Relaxed structures from a DFT study of Yb in place of Al at the 180° domain wall on (21-30) in wurtzite AlN

They can include metastable forms and reference structures, such as a clean host or a free molecule. Learned potentials proposed many of the starting structures, and made any amorphous part.

The defect with the wall at one place (Al107N108Yb), relaxed in r2SCAN+rVV10:
216
Lattice="9.9454 0 0 0 8.2116 0 -0.0002 2.931 27.5021" pbc="T T T"
N 2.648 0.241 0.375
N 7.619 0.241 0.374
Al 4.561 0.252 0.381
Al 9.533 0.252 0.379
N 0.16 1.982 0.711
Al 2.074 1.97 0.716
N 5.133 1.983 0.713
Al 7.047 1.97 0.715
N 2.644 5.528 1.394
Al 4.563 5.53 1.402
N 7.615 5.527 1.393
Al 9.534 5.53 1.399
N 0.173 7.277 1.705
Al 2.059 7.272 1.698
N 5.146 7.278 1.708
Al 7.031 7.272 1.698
N 2.656 2.59 2.384
Al 4.546 2.588 2.38
N 7.629 2.59 2.384
Al 9.518 2.588 2.376
N 0.171 4.34 2.715
Al 2.061 4.346 2.713
N 5.143 4.34 2.722
Al 7.033 4.345 2.714
N 2.652 7.866 3.394
Al 4.547 7.868 3.4
N 7.624 7.866 3.394
Al 9.52 7.868 3.396
N 0.166 1.412 3.728
Al 2.062 1.411 3.734
N 5.138 1.413 3.734
Al 7.035 1.411 3.734
N 2.652 4.932 4.407
Al 4.547 4.931 4.412
N 7.623 4.931 4.408
Al 9.519 4.931 4.402
N 0.165 6.688 4.74
Al 2.063 6.69 4.743
N 5.137 6.69 4.747
Al 7.035 6.69 4.745
N 2.652 1.998 5.424
Al 4.548 1.998 5.425
N 7.623 1.998 5.424
Al 9.521 1.997 5.416
N 0.166 3.755 5.74
Al 2.062 3.757 5.755
N 5.137 3.756 5.76
Al 7.032 3.757 5.757
N 2.651 7.277 6.436
Al 4.547 7.277 6.439
N 7.623 7.276 6.439
Al 9.521 7.275 6.432
N 0.165 0.821 6.763
Al 2.062 0.824 6.774
N 5.136 0.824 6.779
Al 7.034 0.824 6.776
N 2.654 4.345 7.443
Al 4.548 4.344 7.45
N 7.619 4.345 7.447
Al 9.515 4.345 7.419
N 0.164 6.094 7.776
Al 2.062 6.1 7.786
N 5.136 6.102 7.792
Al 7.031 6.102 7.79
N 2.647 1.412 8.47
Al 4.545 1.411 8.471
N 7.624 1.409 8.468
Al 9.523 1.407 8.452
N 0.161 3.176 8.749
Al 2.057 3.175 8.792
N 5.139 3.17 8.803
Al 7.033 3.169 8.8
N 2.65 6.686 9.478
Al 4.547 6.688 9.484
N 7.62 6.684 9.485
Al 9.516 6.672 9.466
N 0.161 8.415 9.782
Al 2.058 8.441 9.816
N 5.137 8.447 9.822
Al 7.032 8.445 9.818
Al 9.52 3.759 10.431
N 2.662 3.777 10.475
Al 4.544 3.77 10.487
N 7.615 3.753 10.501
N 0.154 5.517 10.846
Al 2.058 5.522 10.839
N 5.141 5.522 10.844
Al 7.037 5.517 10.846
N 2.662 9.014 11.512
Al 4.545 9.022 11.518
N 7.612 9.041 11.515
Al 9.518 9.021 11.455
N 0.242 2.521 11.623
Al 2.099 2.57 11.797
N 5.077 2.586 11.849
Al 6.97 2.581 11.839
N 2.657 6.121 12.522
Al 4.542 6.12 12.53
N 7.617 6.099 12.548
Al 9.521 6.169 12.536
N 0.148 7.926 12.875
Al 2.05 7.873 12.877
N 5.143 7.87 12.887
Al 7.035 7.866 12.879
N 2.572 3.174 13.56
Al 4.516 3.172 13.565
N 7.423 3.165 13.558
Yb 9.584 3.165 13.563
N 5.082 4.945 13.904
Al 6.969 4.942 13.909
Al 2.098 4.992 13.921
N 0.242 5.167 13.947
N 2.659 8.414 14.584
Al 4.534 8.433 14.592
N 7.62 8.447 14.583
Al 9.515 8.408 14.633
N 5.047 1.985 14.92
Al 6.966 1.966 14.897
Al 2.121 1.953 14.951
N 0.235 1.838 15.082
N 2.661 5.542 15.612
N 7.606 5.517 15.58
Al 4.56 5.556 15.597
Al 9.527 5.571 15.621
Al 2.057 7.262 15.938
N 5.142 7.281 15.931
Al 7.049 7.259 15.925
N 0.143 7.269 15.987
N 2.224 2.598 16.72
Al 5.203 2.595 16.7
N 7.12 2.567 16.672
Al 0.307 2.573 16.761
Al 2.766 4.332 17.04
N 4.678 4.34 17.026
Al 7.708 4.295 17.014
N 9.63 4.309 17.019
Al 0.26 7.886 17.742
N 2.181 7.88 17.714
Al 5.239 7.873 17.715
N 7.159 7.866 17.703
Al 2.777 9.616 18.038
N 4.657 9.617 18.036
Al 7.732 9.616 18.011
N 9.618 9.624 18.071
Al 0.273 4.932 18.693
N 2.164 4.941 18.704
Al 5.257 4.935 18.696
N 7.146 4.929 18.692
Al 2.762 6.695 19.035
N 4.655 6.686 19.038
Al 7.737 6.687 19.029
N 9.626 6.682 19.049
Al 0.275 10.214 19.745
N 2.172 10.214 19.727
Al 5.252 10.213 19.723
N 7.144 10.211 19.712
N 4.658 3.761 20.049
Al 7.735 3.756 20.049
Al 2.761 3.761 20.054
N 9.632 3.762 20.055
Al 0.275 7.274 20.738
N 2.172 7.278 20.731
Al 5.248 7.276 20.73
N 7.144 7.274 20.725
Al 2.761 9.036 21.072
N 4.659 9.034 21.068
Al 7.731 9.034 21.063
N 9.629 9.031 21.079
Al 0.274 4.346 21.745
N 2.171 4.347 21.744
Al 5.246 4.344 21.741
N 7.143 4.345 21.738
Al 2.761 6.104 22.081
N 4.657 6.102 22.079
Al 7.732 6.102 22.078
N 9.629 6.101 22.084
Al 0.272 9.621 22.767
N 2.171 9.624 22.762
Al 5.245 9.622 22.76
N 7.143 9.623 22.756
Al 2.761 3.172 23.091
N 4.657 3.171 23.091
Al 7.733 3.17 23.088
N 9.629 3.171 23.093
Al 0.273 6.69 23.771
N 2.17 6.688 23.771
Al 5.246 6.689 23.768
N 7.142 6.687 23.769
Al 2.761 8.445 24.106
N 4.657 8.446 24.109
Al 7.733 8.444 24.103
N 9.629 8.445 24.113
Al 0.274 3.756 24.787
N 2.165 3.761 24.781
Al 5.247 3.756 24.786
N 7.138 3.76 24.778
Al 2.763 5.513 25.124
N 4.652 5.511 25.118
Al 7.735 5.513 25.122
N 9.624 5.51 25.119
Al 0.277 9.041 25.806
N 2.162 9.035 25.797
Al 5.25 9.041 25.804
N 7.135 9.035 25.795
Al 2.746 10.783 26.1
N 4.666 10.785 26.107
Al 7.718 10.783 26.099
N 9.638 10.785 26.107
Al 0.261 6.131 26.787
N 2.176 6.119 26.79
Al 5.234 6.131 26.787
N 7.148 6.118 26.789
Al 2.748 7.849 27.122
Al 7.719 7.848 27.121
N 4.662 7.86 27.128
N 9.633 7.859 27.126

The defect with the wall at one place (Al107N108Yb), relaxed in r2SCAN+rVV10:
216
Lattice="9.9454 0 0 0 8.2116 0 -0.0002 2.931 27.5021" pbc="T T T"
N 2.646 0.241 0.374
N 7.618 0.241 0.375
Al 4.56 0.252 0.38
Al 9.532 0.253 0.379
N 0.159 1.982 0.711
Al 2.074 1.97 0.715
N 5.131 1.983 0.712
Al 7.046 1.97 0.715
N 2.643 5.528 1.393
Al 4.562 5.53 1.402
N 7.614 5.528 1.394
Al 9.534 5.531 1.399
N 0.173 7.278 1.705
Al 2.059 7.272 1.698
N 5.145 7.278 1.707
Al 7.031 7.272 1.698
N 2.656 2.591 2.384
Al 4.546 2.588 2.379
N 7.628 2.591 2.384
Al 9.518 2.588 2.376
N 0.171 4.341 2.715
Al 2.061 4.346 2.713
N 5.143 4.341 2.722
Al 7.033 4.346 2.715
N 2.652 7.867 3.393
Al 4.547 7.868 3.4
N 7.624 7.867 3.394
Al 9.52 7.868 3.396
N 0.166 1.413 3.727
Al 2.063 1.412 3.733
N 5.138 1.414 3.734
Al 7.035 1.412 3.734
N 2.653 4.932 4.407
Al 4.548 4.931 4.412
N 7.624 4.932 4.409
Al 9.52 4.932 4.402
N 0.165 6.689 4.741
Al 2.064 6.691 4.743
N 5.138 6.691 4.747
Al 7.036 6.691 4.745
N 2.653 1.999 5.423
Al 4.549 1.999 5.425
N 7.625 1.999 5.424
Al 9.522 1.998 5.416
N 0.167 3.756 5.74
Al 2.064 3.759 5.755
N 5.138 3.757 5.76
Al 7.034 3.758 5.758
N 2.652 7.278 6.437
Al 4.549 7.278 6.439
N 7.624 7.278 6.439
Al 9.522 7.277 6.432
N 0.167 0.822 6.763
Al 2.063 0.825 6.774
N 5.138 0.825 6.778
Al 7.035 0.825 6.776
N 2.656 4.346 7.443
N 7.621 4.346 7.448
Al 9.518 4.347 7.42
Al 4.551 4.345 7.45
N 0.166 6.095 7.777
Al 2.064 6.101 7.786
N 5.138 6.103 7.792
Al 7.033 6.103 7.791
N 2.65 1.414 8.469
Al 4.548 1.413 8.47
N 7.627 1.412 8.468
Al 9.526 1.409 8.452
N 0.164 3.179 8.75
Al 2.06 3.177 8.793
N 5.142 3.172 8.803
Al 7.036 3.171 8.802
N 2.653 6.687 9.479
Al 4.55 6.689 9.485
N 7.623 6.686 9.485
Al 9.519 6.674 9.466
N 0.165 8.417 9.782
Al 2.062 8.442 9.815
N 5.141 8.448 9.821
Al 7.035 8.448 9.818
Al 9.523 3.762 10.432
N 2.666 3.779 10.476
Al 4.548 3.772 10.488
N 7.618 3.756 10.503
N 0.157 5.52 10.848
Al 2.062 5.524 10.84
N 5.145 5.524 10.846
Al 7.04 5.52 10.848
N 2.667 9.015 11.509
Al 4.549 9.023 11.515
N 7.617 9.044 11.514
Al 9.522 9.023 11.454
N 0.247 2.523 11.621
Al 2.106 2.571 11.799
N 5.082 2.585 11.849
Al 6.975 2.583 11.845
N 2.66 6.124 12.524
Al 4.547 6.119 12.534
Al 9.526 6.17 12.541
N 7.62 6.106 12.55
N 0.155 7.933 12.876
Al 2.057 7.878 12.877
N 5.148 7.872 12.883
Al 7.041 7.875 12.881
N 2.57 3.165 13.563
Al 4.526 3.17 13.562
N 7.43 3.166 13.562
Yb 9.596 3.158 13.562
N 5.079 4.946 13.908
Al 6.974 4.944 13.903
Al 2.102 4.989 13.915
N 0.24 5.164 13.952
N 2.664 8.419 14.582
Al 4.544 8.427 14.587
Al 9.525 8.404 14.635
N 7.627 8.454 14.585
N 5.087 1.984 14.934
Al 6.975 1.983 14.943
Al 2.104 1.955 14.984
N 0.255 1.841 15.127
N 2.669 5.521 15.633
Al 4.543 5.527 15.629
N 7.623 5.506 15.595
Al 9.514 5.547 15.649
Al 2.061 7.263 15.93
N 5.137 7.268 15.922
Al 7.05 7.262 15.916
N 0.143 7.259 15.982
N 2.67 2.609 16.633
Al 4.565 2.614 16.619
N 7.612 2.582 16.605
Al 9.539 2.576 16.674
N 0.151 4.327 16.949
Al 2.072 4.33 16.945
N 5.145 4.342 16.944
Al 7.054 4.323 16.937
Al 0.26 7.888 17.734
N 2.176 7.875 17.707
Al 5.234 7.871 17.703
N 7.146 7.854 17.698
N 4.673 9.603 18.045
Al 2.757 9.598 18.056
Al 7.701 9.585 18.056
N 9.607 9.598 18.102
Al 0.256 4.939 18.733
N 2.173 4.941 18.721
Al 5.237 4.939 18.725
N 7.158 4.933 18.717
Al 2.761 6.685 19.027
N 4.648 6.686 19.032
Al 7.737 6.68 19.028
N 9.621 6.686 19.047
Al 0.273 10.211 19.739
N 2.165 10.215 19.722
Al 5.245 10.211 19.716
N 7.129 10.213 19.724
Al 2.758 3.762 20.045
N 4.649 3.755 20.048
Al 7.732 3.756 20.047
N 9.622 3.754 20.06
Al 0.272 7.278 20.737
N 2.169 7.279 20.725
Al 5.244 7.279 20.727
N 7.14 7.277 20.723
Al 2.757 9.034 21.071
N 4.652 9.035 21.067
Al 7.729 9.033 21.071
N 9.626 9.033 21.084
Al 0.271 4.344 21.749
N 2.167 4.344 21.741
Al 5.243 4.342 21.741
N 7.139 4.343 21.74
Al 2.756 6.103 22.076
N 4.654 6.101 22.074
Al 7.727 6.102 22.075
N 9.625 6.101 22.081
Al 0.269 9.622 22.768
N 2.167 9.624 22.761
Al 5.241 9.621 22.759
N 7.139 9.623 22.76
Al 2.758 3.171 23.089
N 4.653 3.17 23.09
Al 7.73 3.171 23.089
N 9.626 3.17 23.095
Al 0.27 6.689 23.77
N 2.167 6.687 23.768
Al 5.243 6.689 23.765
N 7.139 6.687 23.767
Al 2.759 8.444 24.105
N 4.654 8.445 24.108
Al 7.731 8.444 24.105
N 9.626 8.444 24.114
Al 0.272 3.756 24.788
N 2.163 3.761 24.78
Al 5.245 3.755 24.785
N 7.135 3.761 24.78
Al 2.76 5.513 25.122
N 4.649 5.511 25.116
Al 7.732 5.513 25.122
N 9.622 5.51 25.118
Al 0.275 9.04 25.806
N 2.16 9.035 25.796
Al 5.247 9.04 25.803
N 7.132 9.035 25.796
Al 2.744 10.783 26.099
N 4.663 10.785 26.107
Al 7.716 10.783 26.099
N 9.636 10.785 26.108
Al 0.26 6.131 26.786
N 2.174 6.119 26.789
Al 5.232 6.131 26.785
N 7.146 6.118 26.788
Al 2.747 7.849 27.122
Al 7.718 7.848 27.121
N 4.66 7.86 27.127
N 9.631 7.859 27.127
